Relaxed structures from a DFT study of an adlayer of RhCp on Rh(211)

They can include metastable forms and reference structures, such as a clean host or a free molecule. Learned potentials proposed many of the starting structures, and made any amorphous part.

A slab (C5H5Rh73), relaxed in rev-vdW-DF2 with the first 36 atoms held:
83
Lattice="10.4379 0 0 -2.0876 10.227 0 0 0 27.5" pbc="T T F"
Rh 9.394 0.852 6
Rh 7.307 2.557 6
Rh 5.219 4.261 6
Rh 3.131 5.966 6
Rh 1.044 7.67 6
Rh -1.044 9.375 6
Rh 3.479 0 6.778
Rh 1.392 1.704 6.778
Rh -0.696 3.409 6.778
Rh 7.654 5.114 6.778
Rh 5.567 6.818 6.778
Rh 3.479 8.523 6.778
Rh 5.915 0.852 7.556
Rh 3.827 2.557 7.556
Rh 1.74 4.261 7.556
Rh -0.348 5.966 7.556
Rh 8.002 7.67 7.556
Rh 5.915 9.375 7.556
Rh 0 0 8.334
Rh 8.35 1.704 8.334
Rh 6.263 3.409 8.334
Rh 4.175 5.114 8.334
Rh 2.088 6.818 8.334
Rh 0 8.523 8.334
Rh 2.436 0.852 9.112
Rh 0.348 2.557 9.112
Rh 8.698 4.261 9.112
Rh 6.611 5.966 9.112
Rh 4.523 7.67 9.112
Rh 2.436 9.375 9.112
Rh 6.959 0 9.89
Rh 4.871 1.704 9.89
Rh 2.783 3.409 9.89
Rh 0.696 5.114 9.89
Rh -1.392 6.818 9.89
Rh 6.959 8.523 9.89
Rh 9.39 0.833 10.642
Rh 5.201 4.253 10.642
Rh 7.294 2.541 10.659
Rh 3.117 5.954 10.656
Rh 1.036 7.661 10.654
Rh -1.053 9.358 10.656
Rh 1.376 1.68 11.398
Rh 9.717 3.378 11.405
Rh 7.63 5.082 11.405
Rh 5.546 6.798 11.398
Rh 3.461 8.498 11.398
Rh 1.371 10.204 11.398
Rh 5.91 0.846 12.166
Rh 3.837 2.553 12.18
Rh 1.738 4.258 12.175
Rh -0.356 5.956 12.18
Rh 7.999 7.668 12.176
Rh 5.909 9.383 12.181
Rh 4.175 5.103 13.03
Rh 2.088 6.819 13.043
Rh 0.001 8.523 13.043
Rh 8.34 10.225 13.031
Rh 8.369 1.702 13.053
Rh 6.257 3.427 13.052
Rh 2.423 0.842 13.697
Rh 0.364 2.543 13.706
Rh 8.694 4.254 13.728
Rh 6.595 5.979 13.706
Rh 4.515 7.656 13.697
Rh 2.432 9.37 13.696
Rh 4.84 1.665 14.422
Rh 2.75 3.361 14.416
Rh 0.673 5.075 14.41
Rh 9.014 6.787 14.41
Rh 6.919 8.48 14.417
Rh 4.838 10.19 14.423
Rh 7.259 2.501 15.283
H 9.063 4.438 16.681
C 8.323 3.662 16.867
H 6.386 4.812 16.907
H 9.571 1.79 16.977
C 8.595 2.265 17.044
C 6.908 3.864 17.007
C 7.352 1.606 17.305
C 6.309 2.595 17.284
H 7.221 0.544 17.502
H 5.251 2.414 17.46

A slab (C5H5Rh73), relaxed in rev-vdW-DF2 with the first 36 atoms held:
83
Lattice="10.4379 0 0 -2.0876 10.227 0 0 0 27.5" pbc="T T F"
Rh 9.394 0.852 6
Rh 7.307 2.557 6
Rh 5.219 4.261 6
Rh 3.131 5.966 6
Rh 1.044 7.67 6
Rh -1.044 9.375 6
Rh 3.479 0 6.778
Rh 1.392 1.704 6.778
Rh -0.696 3.409 6.778
Rh 7.654 5.114 6.778
Rh 5.567 6.818 6.778
Rh 3.479 8.523 6.778
Rh 5.915 0.852 7.556
Rh 3.827 2.557 7.556
Rh 1.74 4.261 7.556
Rh -0.348 5.966 7.556
Rh 8.002 7.67 7.556
Rh 5.915 9.375 7.556
Rh 0 0 8.334
Rh 8.35 1.704 8.334
Rh 6.263 3.409 8.334
Rh 4.175 5.114 8.334
Rh 2.088 6.818 8.334
Rh 0 8.523 8.334
Rh 2.436 0.852 9.112
Rh 0.348 2.557 9.112
Rh 8.698 4.261 9.112
Rh 6.611 5.966 9.112
Rh 4.523 7.67 9.112
Rh 2.436 9.375 9.112
Rh 6.959 0 9.89
Rh 4.871 1.704 9.89
Rh 2.783 3.409 9.89
Rh 0.696 5.114 9.89
Rh -1.392 6.818 9.89
Rh 6.959 8.523 9.89
Rh 9.39 0.833 10.642
Rh 5.201 4.253 10.642
Rh 7.294 2.541 10.659
Rh 3.117 5.953 10.656
Rh 1.036 7.661 10.654
Rh -1.053 9.359 10.656
Rh 1.376 1.68 11.398
Rh 9.717 3.379 11.405
Rh 7.63 5.083 11.405
Rh 5.546 6.798 11.398
Rh 3.461 8.498 11.398
Rh 1.371 10.204 11.398
Rh 5.91 0.846 12.166
Rh 3.837 2.553 12.181
Rh 1.738 4.257 12.176
Rh -0.356 5.955 12.18
Rh 7.999 7.668 12.175
Rh 5.909 9.383 12.18
Rh 4.175 5.103 13.031
Rh 2.088 6.819 13.043
Rh 0.001 8.523 13.043
Rh 8.34 10.225 13.03
Rh 8.369 1.702 13.052
Rh 6.257 3.427 13.053
Rh 2.423 0.842 13.697
Rh 0.364 2.543 13.706
Rh 8.693 4.255 13.728
Rh 6.594 5.979 13.706
Rh 4.515 7.656 13.697
Rh 2.432 9.37 13.696
Rh 4.841 1.664 14.423
Rh 2.75 3.361 14.417
Rh 0.672 5.075 14.41
Rh 9.014 6.787 14.41
Rh 6.919 8.481 14.416
Rh 4.839 10.189 14.422
Rh 7.262 2.499 15.283
H 8.838 4.626 16.679
H 9.688 2.061 16.914
C 8.207 3.759 16.866
C 8.66 2.405 17.01
C 6.783 3.776 17.039
H 6.141 4.65 16.968
C 7.52 1.587 17.287
C 6.358 2.435 17.303
H 7.532 0.515 17.466
H 5.338 2.116 17.499

A slab (C10H10Rh74), relaxed in rev-vdW-DF2 with the first 36 atoms held:
94
Lattice="10.4379 0 0 -2.0876 10.227 0 0 0 27.5" pbc="T T F"
Rh 9.394 0.852 6
Rh 7.307 2.557 6
Rh 5.219 4.261 6
Rh 3.131 5.966 6
Rh 1.044 7.67 6
Rh -1.044 9.375 6
Rh 3.479 0 6.778
Rh 1.392 1.704 6.778
Rh -0.696 3.409 6.778
Rh 7.654 5.114 6.778
Rh 5.567 6.818 6.778
Rh 3.479 8.523 6.778
Rh 5.915 0.852 7.556
Rh 3.827 2.557 7.556
Rh 1.74 4.261 7.556
Rh -0.348 5.966 7.556
Rh 8.002 7.67 7.556
Rh 5.915 9.375 7.556
Rh 0 0 8.334
Rh 8.35 1.704 8.334
Rh 6.263 3.409 8.334
Rh 4.175 5.114 8.334
Rh 2.088 6.818 8.334
Rh 0 8.523 8.334
Rh 2.436 0.852 9.112
Rh 0.348 2.557 9.112
Rh 8.698 4.261 9.112
Rh 6.611 5.966 9.112
Rh 4.523 7.67 9.112
Rh 2.436 9.375 9.112
Rh 6.959 0 9.89
Rh 4.871 1.704 9.89
Rh 2.783 3.409 9.89
Rh 0.696 5.114 9.89
Rh -1.392 6.818 9.89
Rh 6.959 8.523 9.89
Rh 7.291 2.546 10.64
Rh 5.211 4.243 10.64
Rh 1.028 7.659 10.64
Rh -1.052 9.357 10.64
Rh 9.384 0.84 10.655
Rh 3.122 5.954 10.655
Rh 1.368 1.673 11.407
Rh 9.716 3.38 11.407
Rh 7.638 5.093 11.4
Rh 5.544 6.787 11.407
Rh 3.453 8.493 11.407
Rh 1.375 10.206 11.4
Rh 5.923 0.849 12.18
Rh 3.823 2.564 12.18
Rh 1.728 4.247 12.171
Rh -0.34 5.962 12.181
Rh 7.997 7.678 12.181
Rh 5.903 9.361 12.171
Rh 6.254 3.399 13.02
Rh -0.009 8.512 13.02
Rh 0.023 0.001 13.052
Rh 8.348 1.727 13.052
Rh 4.198 5.115 13.052
Rh 2.085 6.84 13.052
Rh 2.452 0.836 13.708
Rh 0.348 2.556 13.726
Rh 8.679 4.274 13.709
Rh 6.627 5.95 13.709
Rh 4.522 7.67 13.726
Rh 2.416 9.387 13.709
Rh 4.835 1.66 14.422
Rh 2.765 3.38 14.42
Rh 0.671 5.088 14.421
Rh 9.01 6.774 14.422
Rh 6.939 8.493 14.421
Rh 4.846 10.203 14.42
Rh 9.345 0.793 15.289
Rh 3.083 5.905 15.289
H 0.672 2.828 16.596
H 4.709 8.051 16.6
C -0.03 2.028 16.825
C 4.072 7.197 16.828
H 1.295 0.21 16.922
H 8.428 3.099 16.892
H 5.532 5.483 16.886
H 2.018 8.115 16.931
C 0.303 0.646 17.016
C 8.991 2.175 17
C 4.511 5.841 16.998
C 2.652 7.235 17.02
C 8.452 0.888 17.317
C 3.365 5.045 17.314
C 2.215 5.907 17.327
C 7.447 10.169 17.326
H 7.407 0.67 17.524
H 3.37 3.977 17.518
H 1.192 5.608 17.545
H 7.368 9.106 17.543

A slab (C10H10Rh74), relaxed in rev-vdW-DF2 with the first 36 atoms held:
94
Lattice="10.4379 0 0 -2.0876 10.227 0 0 0 27.5" pbc="T T F"
Rh 9.394 0.852 6
Rh 7.307 2.557 6
Rh 5.219 4.261 6
Rh 3.131 5.966 6
Rh 1.044 7.67 6
Rh -1.044 9.375 6
Rh 3.479 0 6.778
Rh 1.392 1.704 6.778
Rh -0.696 3.409 6.778
Rh 7.654 5.114 6.778
Rh 5.567 6.818 6.778
Rh 3.479 8.523 6.778
Rh 5.915 0.852 7.556
Rh 3.827 2.557 7.556
Rh 1.74 4.261 7.556
Rh -0.348 5.966 7.556
Rh 8.002 7.67 7.556
Rh 5.915 9.375 7.556
Rh 0 0 8.334
Rh 8.35 1.704 8.334
Rh 6.263 3.409 8.334
Rh 4.175 5.114 8.334
Rh 2.088 6.818 8.334
Rh 0 8.523 8.334
Rh 2.436 0.852 9.112
Rh 0.348 2.557 9.112
Rh 8.698 4.261 9.112
Rh 6.611 5.966 9.112
Rh 4.523 7.67 9.112
Rh 2.436 9.375 9.112
Rh 6.959 0 9.89
Rh 4.871 1.704 9.89
Rh 2.783 3.409 9.89
Rh 0.696 5.114 9.89
Rh -1.392 6.818 9.89
Rh 6.959 8.523 9.89
Rh 7.291 2.546 10.64
Rh 5.211 4.243 10.64
Rh 1.028 7.659 10.64
Rh -1.052 9.357 10.64
Rh 9.384 0.84 10.655
Rh 3.122 5.954 10.655
Rh 1.369 1.673 11.407
Rh 9.716 3.38 11.408
Rh 7.638 5.093 11.4
Rh 5.543 6.787 11.408
Rh 3.453 8.493 11.407
Rh 1.375 10.206 11.4
Rh 5.923 0.849 12.181
Rh 3.823 2.564 12.18
Rh 1.728 4.247 12.171
Rh -0.34 5.962 12.181
Rh 7.998 7.678 12.181
Rh 5.903 9.361 12.171
Rh 6.254 3.399 13.02
Rh -0.009 8.512 13.02
Rh 0.023 0.002 13.052
Rh 8.348 1.727 13.052
Rh 4.198 5.115 13.051
Rh 2.085 6.84 13.053
Rh 2.452 0.836 13.708
Rh 0.348 2.556 13.726
Rh 8.679 4.274 13.709
Rh 6.627 5.95 13.709
Rh 4.522 7.67 13.726
Rh 2.416 9.387 13.709
Rh 4.835 1.66 14.422
Rh 2.765 3.38 14.42
Rh 0.671 5.089 14.421
Rh 9.01 6.774 14.422
Rh 6.939 8.493 14.421
Rh 4.846 10.203 14.42
Rh 9.345 0.792 15.289
Rh 3.085 5.904 15.289
H 0.658 2.839 16.597
H 4.687 8.069 16.599
C -0.036 2.033 16.826
C 4.063 7.207 16.827
H 1.305 0.226 16.916
H 8.412 3.086 16.899
H 5.545 5.512 16.877
H 1.997 8.096 16.941
C 0.309 0.653 17.012
C 8.984 2.166 17.004
C 4.52 5.856 16.992
C 2.642 7.225 17.026
C 8.457 0.875 17.319
C 3.387 5.043 17.312
C 2.224 5.89 17.331
C 7.46 10.165 17.324
H 7.414 0.647 17.529
H 3.406 3.975 17.512
H 7.391 9.101 17.538
H 1.207 5.577 17.552

A slab (C10H10Rh74), relaxed in rev-vdW-DF2 with the first 36 atoms held:
94
Lattice="10.4379 0 0 -2.0876 10.227 0 0 0 27.5" pbc="T T F"
Rh 9.394 0.852 6
Rh 7.307 2.557 6
Rh 5.219 4.261 6
Rh 3.131 5.966 6
Rh 1.044 7.67 6
Rh -1.044 9.375 6
Rh 3.479 0 6.778
Rh 1.392 1.704 6.778
Rh -0.696 3.409 6.778
Rh 7.654 5.114 6.778
Rh 5.567 6.818 6.778
Rh 3.479 8.523 6.778
Rh 5.915 0.852 7.556
Rh 3.827 2.557 7.556
Rh 1.74 4.261 7.556
Rh -0.348 5.966 7.556
Rh 8.002 7.67 7.556
Rh 5.915 9.375 7.556
Rh 0 0 8.334
Rh 8.35 1.704 8.334
Rh 6.263 3.409 8.334
Rh 4.175 5.114 8.334
Rh 2.088 6.818 8.334
Rh 0 8.523 8.334
Rh 2.436 0.852 9.112
Rh 0.348 2.557 9.112
Rh 8.698 4.261 9.112
Rh 6.611 5.966 9.112
Rh 4.523 7.67 9.112
Rh 2.436 9.375 9.112
Rh 6.959 0 9.89
Rh 4.871 1.704 9.89
Rh 2.783 3.409 9.89
Rh 0.696 5.114 9.89
Rh -1.392 6.818 9.89
Rh 6.959 8.523 9.89
Rh 7.291 2.546 10.64
Rh 5.211 4.243 10.64
Rh 1.028 7.659 10.64
Rh -1.052 9.357 10.64
Rh 9.384 0.84 10.655
Rh 3.122 5.954 10.655
Rh 1.369 1.673 11.407
Rh 9.716 3.38 11.407
Rh 7.638 5.093 11.4
Rh 5.544 6.787 11.407
Rh 3.453 8.493 11.407
Rh 1.375 10.206 11.4
Rh 5.923 0.849 12.181
Rh 3.823 2.564 12.181
Rh 1.728 4.247 12.171
Rh -0.34 5.963 12.181
Rh 7.998 7.678 12.181
Rh 5.903 9.361 12.171
Rh 6.254 3.398 13.02
Rh -0.008 8.512 13.02
Rh 0.023 0.002 13.052
Rh 8.348 1.727 13.052
Rh 4.198 5.115 13.052
Rh 2.085 6.84 13.052
Rh 2.452 0.836 13.709
Rh 0.348 2.556 13.726
Rh 8.679 4.274 13.709
Rh 6.627 5.949 13.709
Rh 4.523 7.67 13.726
Rh 2.417 9.387 13.709
Rh 4.835 1.66 14.422
Rh 2.765 3.38 14.42
Rh 0.671 5.089 14.42
Rh 9.01 6.774 14.422
Rh 6.94 8.493 14.42
Rh 4.846 10.202 14.42
Rh 9.345 0.793 15.289
Rh 3.082 5.906 15.289
H 0.658 2.839 16.598
H 4.852 7.937 16.598
C -0.038 2.034 16.826
C 4.148 7.139 16.826
H 1.298 0.223 16.924
H 8.413 3.092 16.891
H 5.466 5.316 16.928
H 2.171 8.217 16.888
C 0.303 0.653 17.017
C 8.982 2.171 17
C 4.475 5.756 17.019
C 2.731 7.291 16.998
C 8.45 0.882 17.316
C 3.265 5.057 17.328
C 2.186 6.007 17.316
C 7.451 10.169 17.326
H 7.406 0.657 17.522
H 3.183 3.995 17.547
H 1.14 5.792 17.521
H 7.379 9.106 17.544

A slab (C10H10Rh74), relaxed in rev-vdW-DF2 with the first 36 atoms held:
94
Lattice="10.4379 0 0 -2.0876 10.227 0 0 0 27.5" pbc="T T F"
Rh 9.394 0.852 6
Rh 7.307 2.557 6
Rh 5.219 4.261 6
Rh 3.131 5.966 6
Rh 1.044 7.67 6
Rh -1.044 9.375 6
Rh 3.479 0 6.778
Rh 1.392 1.704 6.778
Rh -0.696 3.409 6.778
Rh 7.654 5.114 6.778
Rh 5.567 6.818 6.778
Rh 3.479 8.523 6.778
Rh 5.915 0.852 7.556
Rh 3.827 2.557 7.556
Rh 1.74 4.261 7.556
Rh -0.348 5.966 7.556
Rh 8.002 7.67 7.556
Rh 5.915 9.375 7.556
Rh 0 0 8.334
Rh 8.35 1.704 8.334
Rh 6.263 3.409 8.334
Rh 4.175 5.114 8.334
Rh 2.088 6.818 8.334
Rh 0 8.523 8.334
Rh 2.436 0.852 9.112
Rh 0.348 2.557 9.112
Rh 8.698 4.261 9.112
Rh 6.611 5.966 9.112
Rh 4.523 7.67 9.112
Rh 2.436 9.375 9.112
Rh 6.959 0 9.89
Rh 4.871 1.704 9.89
Rh 2.783 3.409 9.89
Rh 0.696 5.114 9.89
Rh -1.392 6.818 9.89
Rh 6.959 8.523 9.89
Rh 9.378 0.841 10.64
Rh 7.299 2.539 10.64
Rh 3.115 5.955 10.64
Rh 1.036 7.652 10.64
Rh 5.209 4.249 10.655
Rh -1.054 9.363 10.655
Rh 1.366 1.675 11.407
Rh 9.725 3.388 11.4
Rh 7.631 5.082 11.407
Rh 5.541 6.789 11.407
Rh 3.463 8.502 11.4
Rh 1.368 10.196 11.407
Rh 5.91 0.859 12.181
Rh 3.816 2.543 12.171
Rh 1.748 4.258 12.181
Rh -0.352 5.973 12.181
Rh 7.991 7.656 12.171
Rh 5.923 9.371 12.181
Rh 8.342 1.694 13.02
Rh 2.079 6.808 13.02
Rh -0.003 0.023 13.053
Rh 6.285 3.411 13.052
Rh 4.172 5.136 13.052
Rh 0.023 8.524 13.051
Rh 2.435 0.852 13.726
Rh 0.329 2.569 13.709
Rh 8.714 4.245 13.709
Rh 6.61 5.965 13.726
Rh 4.504 7.683 13.709
Rh 2.451 9.359 13.709
Rh 4.852 1.675 14.42
Rh 2.759 3.385 14.42
Rh 0.66 5.069 14.422
Rh 9.027 6.788 14.42
Rh 6.934 8.498 14.421
Rh 4.835 10.183 14.422
Rh 5.171 4.201 15.289
Rh -1.09 9.313 15.289
H 2.625 1.232 16.598
H 6.845 6.312 16.597
C 1.99 0.378 16.826
C 6.186 5.475 16.826
H -0.065 1.292 16.939
H 7.603 3.726 16.895
H 4.155 6.443 16.919
H 1.365 8.893 16.877
C 0.57 0.413 17.024
C 6.591 4.11 17.002
C 4.766 5.548 17.014
C 0.343 9.249 16.993
C 5.425 3.343 17.318
C 4.296 4.233 17.325
C -0.799 8.451 17.312
C 8.487 9.311 17.331
H 5.402 2.276 17.526
H 3.266 3.961 17.542
H -0.793 7.382 17.514
H 7.465 9.011 17.553

A slab (C15H15Rh75), relaxed in rev-vdW-DF2 with the first 36 atoms held:
105
Lattice="10.4379 0 0 -2.0876 10.227 0 0 0 27.5" pbc="T T F"
Rh 9.394 0.852 6
Rh 7.307 2.557 6
Rh 5.219 4.261 6
Rh 3.131 5.966 6
Rh 1.044 7.67 6
Rh -1.044 9.375 6
Rh 3.479 0 6.778
Rh 1.392 1.704 6.778
Rh -0.696 3.409 6.778
Rh 7.654 5.114 6.778
Rh 5.567 6.818 6.778
Rh 3.479 8.523 6.778
Rh 5.915 0.852 7.556
Rh 3.827 2.557 7.556
Rh 1.74 4.261 7.556
Rh -0.348 5.966 7.556
Rh 8.002 7.67 7.556
Rh 5.915 9.375 7.556
Rh 0 0 8.334
Rh 8.35 1.704 8.334
Rh 6.263 3.409 8.334
Rh 4.175 5.114 8.334
Rh 2.088 6.818 8.334
Rh 0 8.523 8.334
Rh 2.436 0.852 9.112
Rh 0.348 2.557 9.112
Rh 8.698 4.261 9.112
Rh 6.611 5.966 9.112
Rh 4.523 7.67 9.112
Rh 2.436 9.375 9.112
Rh 6.959 0 9.89
Rh 4.871 1.704 9.89
Rh 2.783 3.409 9.89
Rh 0.696 5.114 9.89
Rh -1.392 6.818 9.89
Rh 6.959 8.523 9.89
Rh 9.389 0.841 10.628
Rh 5.214 4.249 10.628
Rh 1.038 7.659 10.629
Rh 7.296 2.537 10.656
Rh 3.12 5.946 10.656
Rh -1.055 9.355 10.656
Rh 1.372 1.675 11.41
Rh 9.715 3.384 11.411
Rh 7.635 5.083 11.409
Rh 5.54 6.793 11.41
Rh 3.46 8.493 11.408
Rh 1.364 10.203 11.411
Rh 5.908 0.847 12.161
Rh 3.825 2.561 12.193
Rh 1.734 4.255 12.162
Rh -0.35 5.97 12.193
Rh 7.996 7.664 12.161
Rh 5.913 9.38 12.191
Rh 10.435 0.008 13.033
Rh 6.26 3.416 13.033
Rh 2.085 6.826 13.031
Rh 8.379 1.698 13.05
Rh 4.203 5.107 13.051
Rh 0.027 8.517 13.052
Rh 2.428 0.838 13.734
Rh 0.36 2.572 13.717
Rh 8.692 4.248 13.732
Rh 6.622 5.98 13.714
Rh 4.517 7.658 13.728
Rh 2.447 9.39 13.713
Rh 4.832 1.662 14.419
Rh 2.763 3.405 14.424
Rh 0.662 5.074 14.42
Rh 9.025 6.811 14.421
Rh 6.92 8.479 14.416
Rh 4.85 10.221 14.42
Rh 7.233 2.527 15.309
Rh 3.063 5.946 15.31
Rh -1.122 9.349 15.311
H 5.468 4.479 16.412
H 1.293 7.891 16.423
H 9.489 0.883 16.495
H 1.616 1.762 16.535
H 8.105 5.115 16.531
H 3.916 8.563 16.505
C 10.354 0.316 16.823
C 1.274 0.764 16.808
C 6.266 3.839 16.774
C 7.662 4.155 16.797
C 2.102 7.261 16.778
C 3.491 7.598 16.781
C 6.113 2.481 17.212
C 8.374 2.987 17.223
C 1.975 5.903 17.227
C 4.226 6.445 17.207
C 8.257 9.172 17.246
C 0.019 9.892 17.2
H 5.17 1.954 17.338
H 9.452 2.915 17.338
H 5.307 6.395 17.312
H 1.103 9.92 17.279
H 1.043 5.36 17.368
H 7.374 8.554 17.39
C 7.42 1.956 17.485
C 3.295 5.399 17.486
C -0.823 8.772 17.478
H 7.638 0.955 17.849
H -0.501 7.794 17.825
H 3.536 4.404 17.851

A slab (C15H15Rh75), relaxed in rev-vdW-DF2 with the first 36 atoms held:
105
Lattice="10.4379 0 0 -2.0876 10.227 0 0 0 27.5" pbc="T T F"
Rh 9.394 0.852 6
Rh 7.307 2.557 6
Rh 5.219 4.261 6
Rh 3.131 5.966 6
Rh 1.044 7.67 6
Rh -1.044 9.375 6
Rh 3.479 0 6.778
Rh 1.392 1.704 6.778
Rh -0.696 3.409 6.778
Rh 7.654 5.114 6.778
Rh 5.567 6.818 6.778
Rh 3.479 8.523 6.778
Rh 5.915 0.852 7.556
Rh 3.827 2.557 7.556
Rh 1.74 4.261 7.556
Rh -0.348 5.966 7.556
Rh 8.002 7.67 7.556
Rh 5.915 9.375 7.556
Rh 0 0 8.334
Rh 8.35 1.704 8.334
Rh 6.263 3.409 8.334
Rh 4.175 5.114 8.334
Rh 2.088 6.818 8.334
Rh 0 8.523 8.334
Rh 2.436 0.852 9.112
Rh 0.348 2.557 9.112
Rh 8.698 4.261 9.112
Rh 6.611 5.966 9.112
Rh 4.523 7.67 9.112
Rh 2.436 9.375 9.112
Rh 6.959 0 9.89
Rh 4.871 1.704 9.89
Rh 2.783 3.409 9.89
Rh 0.696 5.114 9.89
Rh -1.392 6.818 9.89
Rh 6.959 8.523 9.89
Rh 9.383 0.834 10.647
Rh 7.299 2.546 10.65
Rh 5.209 4.25 10.631
Rh 3.121 5.95 10.639
Rh 1.036 7.658 10.64
Rh -1.059 9.354 10.644
Rh 1.369 1.676 11.413
Rh 9.718 3.386 11.416
Rh 7.64 5.084 11.415
Rh 5.551 6.801 11.401
Rh 3.469 8.509 11.401
Rh 1.37 10.199 11.42
Rh 5.903 0.847 12.168
Rh 3.806 2.559 12.2
Rh 1.734 4.263 12.176
Rh -0.353 5.949 12.219
Rh 8.007 7.657 12.177
Rh 5.917 9.394 12.194
Rh 6.261 3.422 13.036
Rh 4.185 5.116 12.981
Rh 2.114 6.819 12.965
Rh 0.029 8.521 13.043
Rh -2.086 10.215 13.026
Rh 8.37 1.698 13.077
Rh 2.432 0.845 13.729
Rh 0.356 2.563 13.699
Rh 8.678 4.235 13.741
Rh 6.601 5.986 13.706
Rh 4.538 7.67 13.698
Rh 2.451 9.348 13.778
Rh 4.828 1.651 14.409
Rh 2.827 3.403 14.445
Rh 6.907 8.485 14.434
Rh 4.834 10.218 14.439
Rh 0.661 5.073 14.517
Rh 9.002 6.833 14.45
Rh 7.168 2.592 15.326
Rh 1.066 7.557 15.263
Rh -1.085 9.344 15.37
H 0.023 1.815 16.007
H 3.801 6.499 16.001
C 2.161 4.922 16.094
H 2.795 4.013 16.345
C 2.769 6.267 16.267
H 5.674 4.871 16.41
C 0.37 0.912 16.513
C 0.814 5.03 16.65
H 2.575 1.277 16.737
H 8.356 4.966 16.695
C 6.306 4.055 16.755
H 6.816 9.968 16.774
C 1.719 0.624 16.894
C 7.73 4.099 16.896
C 7.896 10.029 16.899
C 5.867 2.741 17.122
H 0.257 4.189 17.066
C 1.952 7.055 17.126
H 4.835 2.399 17.16
C 0.676 6.393 17.177
C 8.171 2.813 17.349
C 7.026 1.971 17.479
C -1.69 9.046 17.503
C -0.352 9.558 17.505
H 9.191 2.532 17.592
H 2.277 7.933 17.685
H 7.021 0.939 17.82
H -0.165 6.701 17.795
H 8.42 8.092 17.907
H 0.516 9.08 17.945

A slab (C15H15Rh75), relaxed in rev-vdW-DF2 with the first 36 atoms held:
105
Lattice="10.4379 0 0 -2.0876 10.227 0 0 0 27.5" pbc="T T F"
Rh 9.394 0.852 6
Rh 7.307 2.557 6
Rh 5.219 4.261 6
Rh 3.131 5.966 6
Rh 1.044 7.67 6
Rh -1.044 9.375 6
Rh 3.479 0 6.778
Rh 1.392 1.704 6.778
Rh -0.696 3.409 6.778
Rh 7.654 5.114 6.778
Rh 5.567 6.818 6.778
Rh 3.479 8.523 6.778
Rh 5.915 0.852 7.556
Rh 3.827 2.557 7.556
Rh 1.74 4.261 7.556
Rh -0.348 5.966 7.556
Rh 8.002 7.67 7.556
Rh 5.915 9.375 7.556
Rh 0 0 8.334
Rh 8.35 1.704 8.334
Rh 6.263 3.409 8.334
Rh 4.175 5.114 8.334
Rh 2.088 6.818 8.334
Rh 0 8.523 8.334
Rh 2.436 0.852 9.112
Rh 0.348 2.557 9.112
Rh 8.698 4.261 9.112
Rh 6.611 5.966 9.112
Rh 4.523 7.67 9.112
Rh 2.436 9.375 9.112
Rh 6.959 0 9.89
Rh 4.871 1.704 9.89
Rh 2.783 3.409 9.89
Rh 0.696 5.114 9.89
Rh -1.392 6.818 9.89
Rh 6.959 8.523 9.89
Rh 7.301 2.545 10.63
Rh 3.126 5.954 10.629
Rh -1.05 9.363 10.629
Rh 9.383 0.833 10.656
Rh 5.208 4.242 10.656
Rh 1.033 7.651 10.656
Rh 1.365 1.678 11.41
Rh 9.724 3.378 11.41
Rh 7.629 5.087 11.409
Rh 5.549 6.787 11.409
Rh 3.453 8.496 11.409
Rh 1.373 10.196 11.409
Rh 5.91 0.858 12.192
Rh 3.82 2.551 12.161
Rh 1.735 4.266 12.193
Rh -0.355 5.96 12.162
Rh 7.998 7.675 12.192
Rh 5.907 9.369 12.161
Rh 8.348 1.712 13.031
Rh 4.172 5.121 13.03
Rh -0.003 8.531 13.029
Rh 6.29 3.402 13.055
Rh 2.114 6.81 13.053
Rh -2.061 10.22 13.054
Rh 2.45 0.868 13.714
Rh 0.343 2.539 13.733
Rh 8.712 4.276 13.716
Rh 6.608 5.95 13.728
Rh 4.536 7.684 13.714
Rh 2.432 9.36 13.728
Rh 4.847 1.701 14.424
Rh 2.747 3.37 14.417
Rh 0.672 5.107 14.425
Rh 9.012 6.78 14.418
Rh 6.935 8.515 14.423
Rh 4.833 10.187 14.415
Rh 9.308 0.829 15.311
Rh 5.132 4.243 15.312
Rh 0.964 7.651 15.308
H 2.203 0.031 16.296
H 8.649 3.481 16.348
H 4.516 6.925 16.305
C 8.919 2.492 16.717
C 4.783 5.941 16.691
C 0.49 9.311 16.685
H 2.711 9.651 16.729
H 7.027 6.06 16.789
H 6.933 1.445 16.899
H 0.721 2.622 16.859
H 2.794 4.915 16.931
C 6.119 5.478 16.934
C 1.869 8.983 16.896
C 8.017 1.413 16.997
C -0.185 2.031 16.976
C 3.879 4.876 17.01
H -1.384 8.103 17.001
C -0.298 8.166 17.038
C 8.801 0.287 17.418
C 10.175 0.677 17.423
C 4.664 3.752 17.438
C 6.041 4.133 17.406
C 0.604 7.127 17.45
C 1.935 7.639 17.376
H 0.568 0.063 17.746
H 6.876 3.522 17.725
H 2.834 7.113 17.673
H 6.323 9.542 17.713
H 4.273 2.79 17.76
H 0.317 6.134 17.789
